Relaxed point defects in P (C2/m)

Each is one defect in a periodic cell, named by the atoms that it adds and removes. Nearby atoms may have rearranged, and its site needn't be the most stable one. Unless it was free, the lattice is the bulk crystal's, which may come from another functional.

Si in place of one P atom (P47Si, atomic moments summing to 0.5 μB), loosely relaxed in r2SCAN+rVV10:
48
Lattice="-9.2142 0 -5.4169 9.2626 0 -5.4258 4.6192 -12.3981 -0.0022" pbc="T T T"
P 2.105 -4.052 -10.383
P 1.397 -8.367 -9.579
P 3.343 -9.366 -9.469
P 3.236 -7.181 -9.48
P 1.403 -0.021 -9.518
P 7.586 -8.165 -7.131
P -3.261 -7.124 -6.865
P 3.265 -12.374 -6.762
P 1.333 -11.347 -6.77
P 10.554 -11.335 -6.774
P -3.161 -9.303 -6.85
P -1.321 -8.122 -6.779
P 1.506 -5.196 -6.753
P 1.367 -3.017 -6.757
P -3.213 -1.13 -6.806
P 6.047 -1.118 -6.755
P 3.328 -3.983 -6.716
Si 5.86 -9.554 -6.611
P 5.856 -7.019 -6.599
P -1.969 -12.358 -5.869
P 7.215 -12.285 -5.873
P -1.93 -4.162 -5.851
P 7.31 -4.222 -5.856
P 2.726 -8.338 -5.839
P 11.245 -12.381 -4.977
P -2.647 -8.177 -5.043
P 6.708 -8.185 -4.998
P 2.04 -4.065 -4.955
P -2.633 -0.05 -4.991
P 1.331 -8.432 -4.153
P 3.363 -1.069 -4.18
P -1.392 -11.249 -4.071
P -1.235 -5.229 -4.068
P -3.197 -4.26 -4.076
P 7.926 -2.992 -4.145
P -5.919 -1.032 -4.078
P 1.407 -0.097 -4.051
P 7.857 -11.296 -4.022
P 3.286 -9.397 -4.011
P 3.152 -7.22 -4.007
P 8.085 -5.169 -4.043
P 6.116 -4.218 -4.028
P -1.373 -3.05 -4.048
P 3.241 -12.33 -1.333
P 1.469 -5.182 -1.323
P 3.296 -3.973 -1.336
P 1.336 -3.004 -1.322
P 2.704 -8.309 -0.451

Si in place of one P atom (P47Si, charge +1), relaxed in r2SCAN+rVV10:
48
Lattice="-9.2142 0 -5.4169 9.2626 0 -5.4258 4.6192 -12.3981 -0.0022" pbc="T T T"
P 6.213 -12.088 -9.725
P 1.276 -7.957 -9.592
P 3.135 -9.112 -9.53
P 3.211 -6.935 -9.518
P 3.279 -0.879 -8.949
P 1.596 -4.546 -7.32
P -3.224 -7.344 -6.909
P 1.715 -11.259 -6.818
P 6.029 -9.831 -6.819
P 7.923 -8.73 -6.793
P 6.02 -7.651 -6.836
P 3.578 -12.385 -6.745
P -1.387 -8.516 -6.682
P -2.947 -1.054 -6.738
P 6.299 -1.044 -6.745
P 10.581 -11.286 -6.575
P 3.242 -3.512 -6.346
P 1.134 -2.651 -6.345
Si 2.782 -0.678 -6.063
P 2.581 -7.906 -5.931
P 7.103 -4.427 -5.941
P -2.06 -4.326 -5.918
P -6.135 -0.369 -5.704
P -7.353 -3.867 -5.17
P 1.68 -4.331 -5.075
P 11.596 -12.359 -4.961
P 2.285 -12.307 -4.979
P 6.631 -8.723 -5.024
P -2.796 -8.369 -5.016
P -3.509 -4.317 -4.286
P -1.043 -11.225 -4.203
P 3.191 -9.149 -4.233
P 7.789 -5.499 -4.157
P 7.747 -3.309 -4.173
P 1.334 -7.992 -4.134
P 3.274 -6.981 -4.062
P 5.878 -4.444 -4.119
P -1.652 -3.181 -4.085
P 3.841 -1.201 -4.106
P 1.63 -0.296 -4.104
P -1.604 -5.364 -4.04
P 7.927 -11.728 -3.254
P 1.209 -4.918 -1.566
P 3.035 -3.695 -1.587
P 3.341 -12.061 -1.458
P 5.882 -9.519 -1.383
P 1.055 -2.736 -1.446
P 2.547 -7.987 -0.495
